Relaxed structures from a DFT study of interstitial H in amorphous In-Ga-Zn oxide (In:Ga:Zn = 2:1:2)

They can include metastable forms and reference structures, such as a clean host or a free molecule. Learned potentials proposed many of the starting structures, and made any amorphous part.

A periodic cell (Ga14HIn28O91Zn28, charge +1), relaxed in r2SCAN:
162
Lattice="12.712 0 0 0 12.712 0 0 0 12.712" pbc="T T T"
In 6.533 3.437 0.022
Ga 1.8 4.257 0.043
O 2.5 2.517 0.123
O 8.094 7.501 0.153
In 9.033 5.573 0.35
In 0.497 11.867 0.358
O 7.898 1.959 0.573
H 8.63 8.192 0.606
O 0.368 5.527 0.708
Zn 3.749 6.187 0.719
O 10.213 0.424 0.775
O 9.986 3.556 0.752
Zn 11.854 3.804 0.784
In 1.797 8.893 0.919
O 9.532 9.64 0.959
O 7.355 11.748 1.01
O 5.201 2.07 1.058
Zn 5.689 8.439 1.259
O 5.482 6.52 1.352
Ga 10.875 8.5 1.468
Zn 3.716 11.255 1.506
O 10.385 6.714 1.6
Zn 6.501 0.645 1.68
O 0.111 0.699 1.725
O 7.431 4.573 1.72
O 2.742 4.769 1.662
O 3.954 9.307 1.797
O 1.767 10.92 1.834
Zn 3.752 3.082 1.972
Zn 8.241 10.451 2.217
In 8.738 2.977 2.41
O 1.68 7.516 2.517
O 12.597 3.495 2.597
In 11.05 0.149 2.662
O 12.011 9.28 2.727
O 4.919 12.147 2.745
Ga 0.955 1.965 2.781
In 1.022 5.387 2.814
Ga 6.152 5.583 2.763
O 6.721 9.335 2.775
O 2.722 1.825 2.976
O 9.512 11.549 3.213
O 7.266 1.638 3.321
O 5.12 4.027 3.325
Zn 10.355 6.443 3.596
In 3.415 8.348 3.586
Ga 5.721 10.724 3.628
O 9.994 1.621 3.736
O 9.675 4.471 3.669
Zn 1.313 10.825 3.687
Ga 0.235 8.095 3.811
O 9.664 8.41 3.834
O 12.297 6.405 3.939
Zn 3.625 0.429 3.977
O 4.584 6.738 4.02
O 7.21 6.347 4.123
Zn 7.817 8.304 4.149
Ga 5.941 2.591 4.244
O 12.219 11.696 4.173
O 0.246 1.761 4.534
O 2.012 4.63 4.494
In 10.666 10.154 4.451
In 8.458 0.229 4.598
In 11.145 3.207 4.572
Zn 3.824 4.995 4.566
O 1.663 9.069 4.596
O 4.432 9.883 4.604
O 7.011 11.415 4.701
O 2.238 12.109 4.866
O 4.848 1.418 5.079
Ga 0.61 0.114 5.271
In 8.341 4.969 5.369
O 6.819 3.515 5.544
O 11.984 8.746 5.617
Zn 1.435 3.355 5.67
O 10.054 6.206 5.818
In 5.78 7.042 5.782
O 9.58 11.363 5.885
O 7.217 8.686 6.035
O 9.548 3.433 6.259
O 12.246 3.707 6.26
O 4.5 5.302 6.383
Zn 1.062 8.719 6.48
Zn 5.719 0.643 6.61
O 7.693 0.635 6.565
Ga 10.902 7.632 6.598
In 3.927 10.163 6.565
In 7.523 10.768 6.643
O 12.615 -0.001 6.937
O 4.448 8.154 6.943
O 7.265 5.914 7.036
O 1.757 2.211 7.138
Zn 10.636 12.324 7.104
O 5.442 11.444 7.244
In 5.809 3.954 7.313
Zn 8.652 2.131 7.419
In 10.699 4.744 7.421
O 2.035 10.146 7.369
O 9.702 8.693 7.477
O 1.603 7.299 7.628
Zn 8.032 7.66 7.582
In 12.459 2.142 7.832
O 4.853 2.053 7.907
In 3.603 6.501 7.929
O 10.42 1.371 8.026
O 11.509 6.658 8.081
Ga 3.067 1.606 8.25
In 0.916 11.67 8.521
O 2.879 12.524 8.512
O 7.365 3.075 8.614
O 8.204 10.618 8.604
In 0.622 5.777 8.733
O 2.525 4.918 8.808
O 10.994 11.387 8.799
O 12.171 3.973 8.935
Ga 9.928 9.896 8.87
O 5.413 5.109 9.108
Zn 2.186 8.982 9.067
Zn 4.617 11.724 9.085
O 9.588 5.024 9.184
Zn 6.188 1.835 9.53
O 0.135 0.822 9.553
In 7.536 5.1 9.557
O 8.007 7.283 9.56
O 0.52 9.883 9.55
O 3.442 7.606 9.719
Zn 10.215 6.922 9.768
Zn 7.675 11.912 9.932
O 5.954 0.019 10.04
In 10.772 0.456 9.971
O 2.892 2.213 10.022
O 3.717 10.241 9.967
In 3.917 4.062 10.138
O 10.53 8.862 10.306
Zn 10.908 4.084 10.489
O 0.453 6.69 10.627
O 8.989 0.238 11.013
Zn 2.303 6.712 10.986
In 1.105 1.878 11.096
O 10.648 2.283 11.064
O 5.331 2.736 11.109
In 7.616 8.523 11.122
Zn 4.25 8.696 11.091
Ga 12.204 9.634 11.106
O 7.905 10.52 11.331
Zn 2.779 11.209 11.263
O 10.617 5.821 11.526
O 7.66 4.771 11.616
O 3.134 5.104 11.748
O 1.893 0.104 11.826
O 11.533 11.276 11.835
O 0.249 3.56 11.861
O 1.284 10.118 12.042
In 4.028 1.277 12.111
O 5.803 9.071 12.095
Ga 12.174 6.561 12.183
Zn 6.173 11.073 12.317
Ga 9.518 1.791 12.415
O 3.048 7.733 12.463
In 9.422 11.432 12.52
O 4.381 11.913 12.467
O 12.13 8.363 12.688

A periodic cell (Ga14HIn28O91Zn28, charge +1), relaxed in HSE06:
162
Lattice="12.712 0 0 0 12.712 0 0 0 12.712" pbc="T T T"
In 6.557 3.421 0.018
Ga 1.808 4.236 0.039
O 2.527 2.502 0.101
O 8.107 7.482 0.131
In 9.05 5.563 0.339
In 0.499 11.844 0.37
O 7.912 1.956 0.576
H 8.63 8.165 0.599
O 0.372 5.513 0.691
Zn 3.755 6.17 0.718
O 10.213 0.404 0.77
O 9.987 3.552 0.759
Zn 11.859 3.793 0.777
In 1.849 8.888 0.92
O 9.522 9.632 0.956
O 7.351 11.756 1.002
O 5.22 2.09 1.073
Zn 5.678 8.438 1.273
O 5.47 6.521 1.393
Ga 10.877 8.495 1.435
Zn 3.718 11.263 1.518
O 10.357 6.722 1.599
Zn 6.511 0.648 1.699
O 0.1 0.658 1.748
O 7.435 4.562 1.71
O 2.734 4.756 1.653
O 3.947 9.306 1.813
O 1.769 10.909 1.83
Zn 3.754 3.084 1.997
Zn 8.234 10.459 2.201
In 8.741 2.98 2.407
O 1.683 7.521 2.504
O 12.609 3.488 2.582
In 11.028 0.14 2.66
O 11.983 9.267 2.721
Ga 0.936 1.949 2.778
In 1.022 5.378 2.801
Ga 6.172 5.559 2.761
O 6.715 9.348 2.787
O 4.917 12.139 2.762
O 2.703 1.818 2.96
O 9.498 11.549 3.222
O 7.277 1.653 3.332
O 5.124 4.035 3.344
Zn 10.356 6.448 3.592
In 3.402 8.357 3.599
Ga 5.713 10.722 3.65
O 9.988 1.612 3.732
O 9.662 4.457 3.677
Zn 1.293 10.829 3.68
Ga 0.228 8.094 3.788
O 12.303 6.405 3.909
O 9.649 8.406 3.881
Zn 3.614 0.443 3.982
O 7.195 6.338 4.127
O 4.557 6.769 4.073
Zn 7.799 8.3 4.157
O 12.19 11.689 4.173
Ga 5.953 2.6 4.258
In 10.652 10.146 4.446
O 0.222 1.761 4.529
O 2.014 4.624 4.475
In 8.453 0.219 4.599
In 11.11 3.195 4.585
Zn 3.82 5.017 4.588
O 1.644 9.064 4.578
O 4.412 9.891 4.617
O 7.002 11.419 4.718
O 2.203 12.132 4.835
O 4.858 1.419 5.07
Ga 0.579 0.112 5.258
In 8.336 4.98 5.376
Zn 1.401 3.349 5.639
O 6.813 3.534 5.558
O 11.978 8.744 5.615
O 10.055 6.199 5.817
In 5.777 7.033 5.798
O 9.578 11.355 5.884
O 7.2 8.689 6.045
O 12.224 3.695 6.248
O 9.542 3.455 6.262
O 4.494 5.304 6.415
O 7.703 0.651 6.545
Zn 1.063 8.732 6.471
Zn 5.728 0.638 6.599
Ga 10.892 7.633 6.587
In 3.964 10.131 6.588
In 7.529 10.757 6.64
O 12.624 12.708 6.936
O 7.256 5.926 7.026
O 4.474 8.146 6.974
O 1.751 2.237 7.139
Zn 10.643 12.318 7.103
O 5.447 11.436 7.244
In 5.816 3.966 7.327
Zn 8.646 2.147 7.409
In 10.701 4.755 7.413
O 2.063 10.15 7.361
O 9.701 8.673 7.496
O 1.598 7.295 7.609
Zn 8.013 7.67 7.6
In 12.465 2.157 7.829
O 4.856 2.063 7.895
In 3.58 6.515 7.927
O 10.432 1.387 8.002
O 11.517 6.654 8.062
Ga 3.069 1.628 8.234
In 0.941 11.695 8.506
O 2.881 12.549 8.513
O 7.367 3.083 8.618
O 8.203 10.608 8.589
In 0.619 5.791 8.729
O 2.527 4.96 8.85
O 10.966 11.406 8.812
O 12.165 3.991 8.913
Ga 9.928 9.9 8.866
O 5.433 5.084 9.133
Zn 2.198 9.017 9.069
Zn 4.623 11.742 9.084
O 9.58 5.047 9.164
O 0.128 0.844 9.545
Zn 6.173 1.845 9.53
In 7.542 5.096 9.574
O 7.984 7.285 9.579
O 0.544 9.941 9.561
O 3.438 7.627 9.707
Zn 10.222 6.934 9.756
In 10.763 0.498 9.935
Zn 7.692 11.899 9.931
O 5.98 0.019 10.025
O 2.894 2.235 9.999
O 3.727 10.263 9.981
In 3.923 4.063 10.144
O 10.56 8.868 10.283
Zn 10.888 4.089 10.461
O 0.475 6.684 10.62
O 9.023 0.213 11.009
O 10.609 2.296 11.05
Zn 2.331 6.695 10.974
In 1.137 1.865 11.082
O 5.33 2.73 11.125
In 7.604 8.52 11.134
Zn 4.254 8.704 11.087
Ga 12.218 9.634 11.106
O 7.92 10.505 11.328
Zn 2.768 11.213 11.275
O 10.629 5.814 11.519
O 7.673 4.755 11.622
O 1.855 0.091 11.828
O 3.142 5.088 11.753
O 0.271 3.517 11.873
O 11.548 11.234 11.888
In 4.059 1.288 12.147
O 5.807 9.075 12.104
O 1.297 10.089 12.058
Ga 12.191 6.55 12.165
Zn 6.178 11.077 12.315
Ga 9.525 1.771 12.418
O 3.072 7.722 12.458
In 9.446 11.411 12.503
O 4.377 11.937 12.475
O 12.115 8.344 12.666

A periodic cell (Ga14HIn28O91Zn28, charge -1), relaxed in r2SCAN:
162
Lattice="12.712 0 0 0 12.712 0 0 0 12.712" pbc="T T T"
In 6.496 3.445 0.017
Ga 1.787 4.303 0.025
O 2.536 2.577 0.067
In 8.934 5.631 0.34
O 7.912 7.436 0.289
In 0.37 11.871 0.415
O 7.868 1.974 0.524
O 10.163 0.515 0.677
O 9.96 3.595 0.702
O 0.353 5.571 0.704
Zn 11.832 3.804 0.815
Zn 3.594 6.374 0.826
In 1.232 8.835 0.93
O 9.617 9.759 0.863
O 7.335 11.753 0.967
O 5.178 2.061 1.05
Zn 6.173 8.264 1.177
O 5.377 6.485 1.388
Zn 3.768 11.157 1.408
H 11.777 11.219 1.486
O 0.117 0.911 1.648
O 10.413 6.632 1.579
Ga 10.687 8.47 1.552
Zn 6.43 0.602 1.689
O 7.383 4.551 1.722
O 2.725 4.771 1.652
O 1.888 10.762 1.793
Zn 3.757 3.105 1.961
O 4.562 9.461 1.985
Zn 8.311 10.461 2.123
In 8.739 2.945 2.346
In 11.085 0.087 2.504
O 1.809 7.445 2.498
O 12.24 9.065 2.508
O 12.572 3.551 2.651
O 4.928 12.133 2.702
Ga 0.972 2.022 2.789
In 1.056 5.368 2.831
Ga 6.113 5.571 2.777
O 6.994 9.239 2.797
O 2.739 1.86 2.991
O 9.53 11.552 3.195
O 7.254 1.643 3.293
O 5.098 4.016 3.348
In 3.518 8.36 3.414
Ga 5.709 10.539 3.424
Zn 10.452 6.306 3.545
O 9.856 8.459 3.611
Zn 1.405 10.786 3.639
O 10.015 1.567 3.652
O 9.667 4.413 3.654
Ga 0.309 8.05 3.835
Zn 3.676 0.408 3.904
O 12.363 6.37 3.992
O 4.604 6.723 4.041
O 7.242 6.331 4.107
Zn 8.013 8.228 4.121
O 12.293 11.627 4.138
Ga 5.941 2.585 4.244
In 10.706 10.207 4.448
In 8.423 0.189 4.512
O 0.28 1.74 4.536
In 11.134 3.129 4.541
O 2.037 4.591 4.508
Zn 3.832 5.009 4.62
O 1.75 9.022 4.567
O 4.563 9.731 4.645
O 6.933 11.396 4.602
O 2.283 12.093 4.818
O 4.836 1.42 5.072
Ga 0.643 0.074 5.229
In 8.339 4.955 5.358
O 6.806 3.517 5.548
O 12.034 8.748 5.566
Zn 1.431 3.307 5.655
O 10.069 6.226 5.719
In 5.806 7.097 5.762
O 9.574 11.354 5.845
O 7.328 8.648 5.976
O 9.544 3.427 6.245
O 12.234 3.667 6.226
O 4.527 5.35 6.412
O 7.69 0.637 6.497
Ga 10.946 7.616 6.541
Zn 1.135 8.706 6.453
In 3.975 10.128 6.537
In 7.478 10.761 6.536
Zn 5.707 0.634 6.593
O 12.625 12.711 6.889
O 7.289 5.917 7.045
Zn 10.614 12.36 7.048
O 4.603 8.178 7.096
O 1.752 2.218 7.157
O 5.434 11.449 7.247
In 5.798 3.962 7.322
O 2.083 10.152 7.336
Zn 8.645 2.116 7.405
In 10.732 4.735 7.374
O 9.739 8.66 7.419
Zn 8.042 7.67 7.605
O 1.681 7.327 7.655
In 12.453 2.131 7.839
O 4.843 2.061 7.9
O 10.421 1.362 8.015
In 3.702 6.525 8.031
O 11.565 6.636 8.003
Ga 3.06 1.625 8.274
O 8.187 10.626 8.492
In 0.913 11.669 8.472
O 2.865 12.539 8.516
O 7.357 3.082 8.597
In 0.671 5.782 8.733
O 10.993 11.365 8.675
O 2.561 4.913 8.783
Ga 9.898 9.907 8.779
O 12.189 3.988 8.911
O 9.595 5.031 9.109
O 5.397 5.126 9.129
Zn 2.207 8.999 9.065
Zn 4.574 11.709 9.101
O 0.155 0.82 9.533
Zn 6.182 1.844 9.528
In 7.542 5.134 9.535
O 0.503 9.873 9.465
O 8.054 7.305 9.582
Zn 10.2 6.925 9.714
O 3.43 7.627 9.823
Zn 7.656 11.899 9.848
O 5.937 0.019 9.992
In 10.8 0.366 9.988
O 2.859 2.229 10.038
O 3.639 10.263 10.016
In 3.879 4.1 10.2
O 10.491 8.875 10.228
Zn 10.88 4.092 10.446
O 0.415 6.648 10.629
O 8.913 0.318 10.901
O 10.666 2.285 10.995
Ga 12.117 9.721 10.999
In 1.069 1.867 11.133
O 5.299 2.744 11.097
Zn 2.223 6.866 11.105
Zn 4.237 8.748 11.189
In 7.818 8.495 11.29
O 7.943 10.534 11.252
Zn 2.65 11.194 11.305
O 10.543 5.827 11.474
O 11.418 11.44 11.495
O 7.673 4.687 11.563
O 3.089 5.226 11.761
O 1.821 0.102 11.914
O 0.234 3.566 11.893
O 1.076 10.164 12.011
In 4.011 1.265 12.105
O 5.857 9.073 12.054
Ga 12.082 6.544 12.172
Ga 9.469 1.857 12.313
Zn 6.181 11.033 12.274
In 9.412 11.512 12.433
O 4.372 11.909 12.397
O 2.879 7.944 12.608
O 12.004 8.353 12.61

A periodic cell (Ga14HIn28O91Zn28, charge -1), relaxed in HSE06:
162
Lattice="12.712 0 0 0 12.712 0 0 0 12.712" pbc="T T T"
O 2.566 2.558 0.046
In 6.525 3.43 0.014
Ga 1.796 4.277 0.023
In 8.937 5.639 0.33
O 7.885 7.42 0.265
In 0.347 11.857 0.418
O 7.886 1.972 0.529
O 10.167 0.488 0.669
O 9.961 3.591 0.708
O 0.351 5.55 0.689
Zn 11.835 3.8 0.811
Zn 3.577 6.371 0.844
In 1.233 8.823 0.924
O 9.632 9.767 0.874
O 7.335 11.757 0.965
O 5.202 2.082 1.065
Zn 6.153 8.268 1.193
O 5.352 6.497 1.438
Zn 3.764 11.156 1.425
Ga 10.72 8.464 1.499
H 11.767 11.201 1.485
O 2.712 4.753 1.646
O 10.369 6.647 1.587
Zn 6.437 0.599 1.715
O 0.107 0.874 1.683
O 7.383 4.546 1.71
O 1.878 10.745 1.773
Zn 3.764 3.108 1.985
O 4.549 9.459 2.007
Zn 8.316 10.466 2.119
In 8.743 2.952 2.344
In 11.063 0.079 2.504
O 1.824 7.435 2.486
O 12.243 9.045 2.491
O 12.579 3.547 2.647
O 4.928 12.131 2.712
Ga 0.956 2.013 2.794
In 1.056 5.361 2.824
Ga 6.128 5.553 2.775
O 6.988 9.259 2.802
O 2.723 1.864 2.983
O 9.517 11.563 3.213
O 7.264 1.658 3.304
O 5.104 4.025 3.367
In 3.509 8.364 3.429
Ga 5.701 10.543 3.441
Zn 10.443 6.321 3.545
O 10.01 1.568 3.648
Zn 1.376 10.783 3.618
O 9.656 4.406 3.66
O 9.846 8.467 3.661
Ga 0.299 8.046 3.825
Zn 3.665 0.42 3.909
O 12.363 6.368 3.965
O 7.232 6.323 4.109
O 4.581 6.752 4.095
Zn 7.996 8.234 4.126
O 12.259 11.613 4.138
Ga 5.951 2.594 4.257
In 8.416 0.189 4.517
O 0.258 1.741 4.536
In 11.111 3.126 4.543
O 2.036 4.593 4.5
O 1.734 9.016 4.544
In 10.682 10.206 4.46
Zn 3.826 5.028 4.642
O 4.535 9.755 4.649
O 6.93 11.399 4.62
O 2.24 12.112 4.769
O 4.85 1.417 5.064
Ga 0.609 0.068 5.208
In 8.338 4.96 5.362
Zn 1.398 3.305 5.633
O 6.802 3.534 5.558
O 12.036 8.741 5.566
O 10.068 6.219 5.721
In 5.812 7.076 5.777
O 9.57 11.349 5.855
O 7.309 8.65 5.983
O 12.21 3.655 6.217
O 9.54 3.446 6.25
O 4.524 5.343 6.442
Zn 1.149 8.722 6.441
O 7.704 0.655 6.484
Ga 10.945 7.613 6.531
In 7.488 10.75 6.535
Zn 5.721 0.626 6.583
In 4.029 10.092 6.562
O 12.636 12.702 6.884
O 7.284 5.924 7.034
O 4.633 8.16 7.119
Zn 10.621 12.358 7.059
O 1.744 2.246 7.163
In 5.81 3.97 7.334
O 2.129 10.158 7.317
O 5.451 11.44 7.252
Zn 8.654 2.128 7.406
In 10.734 4.745 7.366
O 9.741 8.638 7.432
O 1.687 7.331 7.644
Zn 8.031 7.674 7.613
In 12.454 2.143 7.84
O 4.852 2.074 7.89
O 10.438 1.371 8.012
In 3.692 6.531 8.033
O 11.579 6.627 7.98
Ga 3.067 1.655 8.256
In 0.966 11.704 8.438
O 8.177 10.596 8.485
O 2.885 12.57 8.502
O 7.361 3.089 8.604
In 0.672 5.792 8.722
O 10.957 11.374 8.69
O 2.564 4.947 8.819
Ga 9.895 9.9 8.774
O 12.185 4.003 8.893
Zn 2.222 9.021 9.05
O 5.415 5.109 9.148
O 9.59 5.05 9.094
Zn 4.583 11.725 9.104
O 0.538 9.943 9.445
O 0.162 0.835 9.52
Zn 6.171 1.851 9.529
In 7.55 5.126 9.549
O 8.044 7.303 9.597
Zn 10.204 6.934 9.714
O 3.431 7.645 9.812
Zn 7.672 11.877 9.851
O 5.963 0.017 9.982
In 10.814 0.374 9.983
O 2.87 2.252 10.016
O 3.634 10.289 10.03
In 3.891 4.101 10.207
O 10.55 8.878 10.198
Zn 10.861 4.088 10.422
O 0.435 6.641 10.616
O 8.938 0.288 10.899
O 10.639 2.287 10.985
Ga 12.136 9.754 10.957
In 1.108 1.855 11.114
O 5.305 2.74 11.114
Zn 2.252 6.835 11.087
Zn 4.206 8.766 11.2
In 7.747 8.48 11.284
O 7.949 10.505 11.257
Zn 2.622 11.205 11.312
O 10.554 5.822 11.472
O 11.423 11.444 11.487
O 7.681 4.684 11.568
O 3.098 5.205 11.768
O 1.769 0.089 11.918
O 0.258 3.521 11.907
O 1.054 10.144 12.008
In 4.052 1.276 12.141
Ga 12.104 6.529 12.147
O 5.833 9.085 12.064
Ga 9.482 1.839 12.322
Zn 6.181 11.042 12.283
In 9.428 11.49 12.413
O 4.362 11.934 12.409
O 2.867 7.932 12.599
O 12.01 8.322 12.618

A periodic cell (Ga14HIn28O91Zn28, charge +1), relaxed in r2SCAN:
162
Lattice="12.712 0 0 0 12.712 0 0 0 12.712" pbc="T T T"
In 6.493 3.474 0.04
Ga 1.768 4.352 0.026
O 2.343 2.586 0.134
In 0.469 11.908 0.329
In 8.931 5.687 0.398
O 8.089 7.607 0.394
O 7.892 2.018 0.552
O 10.207 0.502 0.746
O 0.372 5.615 0.712
O 9.977 3.624 0.775
Zn 11.841 3.913 0.815
Zn 3.625 6.405 0.835
In 1.262 8.841 0.903
O 9.737 9.915 0.954
O 7.353 11.877 0.974
O 5.144 2.131 1.083
Zn 6.28 8.279 1.229
O 5.432 6.506 1.372
Zn 3.79 11.159 1.409
O 2.759 4.81 1.649
O 10.47 6.646 1.601
Ga 10.655 8.496 1.625
O 0.112 0.644 1.754
Zn 6.379 0.663 1.77
O 7.393 4.595 1.758
O 1.869 10.804 1.76
O 4.622 9.452 1.902
Zn 3.752 3.164 2.07
Zn 8.307 10.543 2.127
In 8.696 3.001 2.418
O 1.848 7.465 2.472
O 12.274 9.123 2.458
In 11.016 0.149 2.636
O 12.626 3.497 2.577
Ga 0.97 1.958 2.749
O 4.927 12.147 2.713
In 1.09 5.359 2.837
Ga 6.103 5.605 2.817
O 7.029 9.297 2.82
O 2.734 1.788 2.924
O 7.226 1.674 3.34
O 9.508 11.583 3.264
O 5.105 4.041 3.393
In 3.557 8.375 3.38
Ga 5.73 10.58 3.441
Zn 10.491 6.301 3.575
O 9.878 8.482 3.589
Zn 1.403 10.805 3.617
O 9.959 1.61 3.723
O 9.695 4.429 3.684
Ga 0.333 8.083 3.786
Zn 3.668 0.406 3.938
O 12.411 6.394 3.968
O 4.64 6.733 4.031
O 7.27 6.346 4.132
Zn 8.037 8.235 4.128
O 12.252 11.62 4.112
Ga 5.923 2.613 4.307
O 0.237 1.712 4.494
O 2.07 4.519 4.48
O 1.77 9.049 4.532
In 10.681 10.208 4.521
In 8.386 0.226 4.584
In 11.137 3.136 4.585
O 4.537 9.781 4.607
O 6.909 11.432 4.648
Zn 3.829 5.048 4.657
O 2.258 12.09 4.828
O 4.81 1.435 5.109
Ga 0.615 0.063 5.228
In 8.36 4.965 5.396
O 12.044 8.743 5.543
O 6.823 3.517 5.603
Zn 1.464 3.284 5.677
O 10.121 6.212 5.725
In 5.845 7.084 5.785
O 9.551 11.351 5.905
O 7.357 8.648 5.979
O 12.266 3.661 6.241
O 9.556 3.416 6.269
O 4.564 5.349 6.423
Zn 1.154 8.715 6.404
In 3.961 10.13 6.525
Zn 5.698 0.637 6.62
O 7.678 0.634 6.569
Ga 11.007 7.588 6.554
In 7.464 10.741 6.557
O 12.606 12.681 6.893
O 4.584 8.181 7.047
O 1.766 2.149 7.148
O 7.331 5.926 7.071
Zn 10.598 12.364 7.096
O 5.425 11.444 7.275
In 5.805 3.944 7.372
In 10.742 4.699 7.417
O 9.807 8.664 7.402
O 2.074 10.145 7.363
Zn 8.641 2.13 7.457
O 1.63 7.293 7.582
Zn 8.103 7.674 7.607
In 12.463 2.107 7.829
O 10.423 1.37 8.042
O 4.854 2.019 7.97
In 3.66 6.538 7.976
O 11.542 6.613 8.06
Ga 3.057 1.608 8.318
O 8.171 10.488 8.51
In 0.902 11.662 8.493
O 2.863 12.524 8.622
O 7.347 3.049 8.665
O 2.575 4.899 8.74
In 0.682 5.757 8.731
O 10.976 11.374 8.742
Ga 9.933 9.882 8.77
O 12.224 3.949 8.926
Zn 2.105 8.96 9.047
O 5.429 5.139 9.144
Zn 4.614 11.702 9.113
O 9.623 4.921 9.167
O 0.136 0.814 9.545
O 0.435 9.859 9.486
Zn 6.175 1.801 9.61
In 7.573 5.114 9.562
O 8.171 7.262 9.574
Zn 10.229 6.858 9.711
O 3.323 7.624 9.754
Zn 7.701 11.787 9.798
In 10.79 0.398 10.01
O 2.836 2.283 10.057
O 3.712 10.257 10.057
O 5.994 12.653 10.133
In 3.898 4.127 10.179
O 10.373 8.924 10.328
Zn 10.963 4.075 10.502
O 0.398 6.643 10.619
O 8.921 0.172 10.858
In 1.02 1.954 11.09
O 10.64 2.26 11.059
O 5.275 2.742 11.137
Zn 2.208 6.845 11.105
Zn 4.184 8.736 11.121
Ga 12.109 9.718 11.063
In 8.077 8.491 11.263
Zn 2.704 11.268 11.256
O 7.692 10.493 11.38
O 10.53 5.843 11.513
O 7.583 4.845 11.638
O 11.484 11.44 11.679
O 1.867 0.183 11.837
O 0.17 3.668 11.828
O 3.101 5.223 11.759
O 5.886 8.187 11.766
H 5.864 7.222 11.864
O 1.141 10.201 11.994
Zn 6.216 11.601 12.103
In 3.895 1.369 12.181
Ga 12.078 6.575 12.172
In 9.352 11.552 12.446
O 4.35 12.003 12.428
Ga 9.564 1.953 12.487
O 2.902 7.95 12.576
O 12.033 8.39 12.577

A periodic cell (Ga14HIn28O91Zn28, charge +1), relaxed in HSE06:
162
Lattice="12.712 0 0 0 12.712 0 0 0 12.712" pbc="T T T"
In 6.509 3.455 0.042
Ga 1.77 4.342 0.018
O 2.373 2.587 0.105
In 0.478 11.907 0.323
In 8.935 5.69 0.391
O 8.063 7.586 0.373
O 7.908 2.023 0.56
O 10.212 0.489 0.741
O 0.373 5.608 0.69
O 9.983 3.619 0.788
Zn 11.849 3.911 0.802
Zn 3.608 6.411 0.844
In 1.264 8.838 0.891
O 9.73 9.914 0.958
O 7.354 11.892 0.962
O 5.159 2.143 1.099
Zn 6.264 8.276 1.253
O 5.412 6.511 1.405
Zn 3.795 11.152 1.423
O 2.75 4.803 1.639
O 10.429 6.661 1.619
Ga 10.635 8.502 1.657
O 1.865 10.796 1.749
O 0.102 0.607 1.771
Zn 6.376 0.655 1.797
O 7.39 4.588 1.752
O 4.606 9.443 1.933
Zn 3.751 3.17 2.087
Zn 8.298 10.564 2.119
In 8.691 3.004 2.416
O 12.275 9.108 2.437
O 12.656 3.495 2.545
O 1.86 7.465 2.461
In 10.996 0.145 2.632
Ga 0.952 1.944 2.742
O 4.928 12.139 2.729
In 1.096 5.348 2.828
Ga 6.11 5.591 2.817
O 7.022 9.316 2.822
O 2.716 1.792 2.912
O 9.495 11.595 3.276
O 7.232 1.685 3.353
O 5.107 4.047 3.41
In 3.548 8.375 3.402
Ga 5.718 10.575 3.465
Zn 10.5 6.266 3.571
O 9.869 8.518 3.595
Zn 1.384 10.807 3.603
O 9.95 1.599 3.723
O 9.684 4.402 3.699
Ga 0.33 8.078 3.765
Zn 3.655 0.42 3.939
O 12.419 6.39 3.939
O 7.264 6.34 4.128
O 4.629 6.753 4.07
Zn 8.026 8.238 4.123
O 12.223 11.617 4.113
Ga 5.931 2.621 4.32
O 0.206 1.715 4.485
O 2.071 4.531 4.479
O 1.752 9.045 4.513
In 10.668 10.217 4.532
In 8.376 0.22 4.586
In 11.089 3.108 4.62
O 4.511 9.793 4.623
Zn 3.828 5.06 4.679
O 6.907 11.428 4.665
O 2.219 12.115 4.788
O 4.823 1.432 5.101
Ga 0.585 0.065 5.213
In 8.353 4.974 5.402
O 12.035 8.738 5.536
Zn 1.423 3.282 5.648
O 6.816 3.537 5.613
O 10.118 6.209 5.706
In 5.851 7.069 5.797
O 9.55 11.345 5.912
O 7.347 8.646 5.979
O 12.239 3.643 6.238
O 9.545 3.437 6.284
Zn 1.153 8.733 6.39
O 4.565 5.347 6.452
Ga 10.999 7.583 6.538
Zn 5.71 0.628 6.609
O 7.691 0.649 6.553
In 4.003 10.1 6.555
In 7.474 10.725 6.554
O 12.618 12.675 6.893
O 1.758 2.172 7.145
O 7.326 5.937 7.058
O 4.609 8.166 7.064
Zn 10.608 12.356 7.107
O 2.104 10.149 7.347
O 5.44 11.433 7.279
In 5.817 3.952 7.388
In 10.74 4.703 7.42
O 9.808 8.64 7.414
Zn 8.645 2.133 7.465
O 1.625 7.295 7.56
Zn 8.09 7.679 7.622
In 12.47 2.115 7.837
O 10.441 1.377 8.036
O 4.865 2.026 7.959
In 3.638 6.55 7.964
O 11.549 6.599 8.03
Ga 3.064 1.63 8.293
O 8.167 10.46 8.498
In 0.944 11.687 8.474
O 2.878 12.549 8.604
O 7.352 3.05 8.675
In 0.681 5.764 8.714
O 2.579 4.934 8.766
Ga 9.934 9.872 8.77
O 10.945 11.379 8.755
O 12.222 3.961 8.908
Zn 2.104 8.981 9.034
Zn 4.622 11.714 9.113
O 9.622 4.943 9.162
O 5.454 5.107 9.17
O 0.139 0.824 9.543
O 0.459 9.916 9.481
Zn 6.161 1.808 9.617
In 7.584 5.098 9.588
O 8.159 7.257 9.594
Zn 10.232 6.871 9.716
O 3.313 7.639 9.734
Zn 7.717 11.76 9.795
In 10.797 0.41 10.002
O 2.842 2.308 10.021
O 3.721 10.276 10.064
O 6.018 12.647 10.131
In 3.904 4.129 10.184
O 10.411 8.916 10.308
Zn 10.964 4.072 10.492
O 0.41 6.63 10.595
O 8.948 0.131 10.846
O 10.605 2.263 11.049
In 1.063 1.95 11.071
Zn 2.224 6.824 11.085
Zn 4.168 8.733 11.108
Ga 12.125 9.729 11.054
O 5.268 2.731 11.157
In 8.026 8.479 11.265
Zn 2.711 11.27 11.275
O 7.707 10.477 11.383
O 10.544 5.838 11.521
O 7.598 4.819 11.65
O 11.501 11.433 11.696
O 1.866 0.189 11.842
O 0.186 3.632 11.825
O 3.104 5.212 11.756
O 5.862 8.191 11.777
H 5.84 7.233 11.896
O 1.151 10.206 11.996
Ga 12.099 6.581 12.147
Zn 6.235 11.634 12.086
In 3.917 1.369 12.221
In 9.375 11.537 12.434
O 4.357 12.02 12.444
Ga 9.579 1.954 12.505
O 2.888 7.941 12.562
O 12.066 8.386 12.554
